Orthorhombic HfNbAg2Ge4 from first principles

This crystal was derived from HfAgGe2 (P4/nmm; itself a constructed crystal) by replacing 50% of the Hf by Nb in an ordered pattern.

Method
We optimised the atoms and lattice with plane-wave r2SCAN in our DFT code, keeping the symmetry. We then ran the hybrid HSE06 (our DFT code) on the result. For comparison we relaxed it with PBEsol (our DFT code) and the machine-learned potential PET-OMat-S.

Computing times, on virtual CPUs of a shared AMD EPYC server
Method | k-points | One run
r2SCAN (our DFT code) | 6×6×6 | 96 s on 2 CPUs
r2SCAN (VASP) | 6×6×6 | not given
PBEsol (our DFT code) | 6×6×6 | 2.3 min on 1 CPU
r2SCAN-L (VASP) | 6×6×6 | not given
r2SCAN+D3(BJ)-ATM (our DFT code) | 6×6×6 | 2.1 min on 6 CPUs
HSE06 (our DFT code) | 6×6×6 | 92 s on 16 CPUs
PET-OMat-S | n/a | under 1 s on 1 CPU
One run is the wall time to compute the 16-atom cell from scratch, at fixed geometry with those k-points, plus any analysis of its bands, orbitals and charges, which differs between methods.

HSE06 tends to make a metal's bands too wide and its moments too large, so a GGA is often nearer to measurement. The density of states is a broadened average over interpolated bands, and can be 20% or more from the value at the Fermi level itself.

Structure
{"space_group": "Imma (No. 74)", "abc_angstrom": [5.359, 5.36, 19.206], "angles": [90, 90, 90], "sites": [["Ge", "8g", 0.25, 0.0019, 0.75], ["Ge", "4e", 0, 0.75, 0.1043], ["Ge", "4e", 0, 0.25, 0.3962], ["Ag", "8f", 0.2505, 0, 0], ["Nb", "4e", 0, 0.25, 0.6443], ["Hf", "4e", 0, 0.25, 0.1387]]}

Properties
Property | r2SCAN | HSE06 | PBEsol | PET-OMat-S
Formation energy (eV/atom) | −0.216 | n/a | −0.300 | −0.198
Volume per atom (Å³) | 17.24 | n/a | 16.81 | 17.63
Bulk modulus (GPa) | n/a | n/a | n/a | 108
Density of states within 0.4 eV of E_F (states/eV per atom) | 0.23 | 0.18 | 0.25 | n/a

It has no band gap in r2SCAN. It has none in HSE06 either.

Stability
At 0 K, PET-OMat-S finds no imaginary vibration in a supercell of 64 atoms. Its r2SCAN energy of mixing from HfAgGe2 and NbAgGe2 in the P4/nmm structure is −6 meV/atom.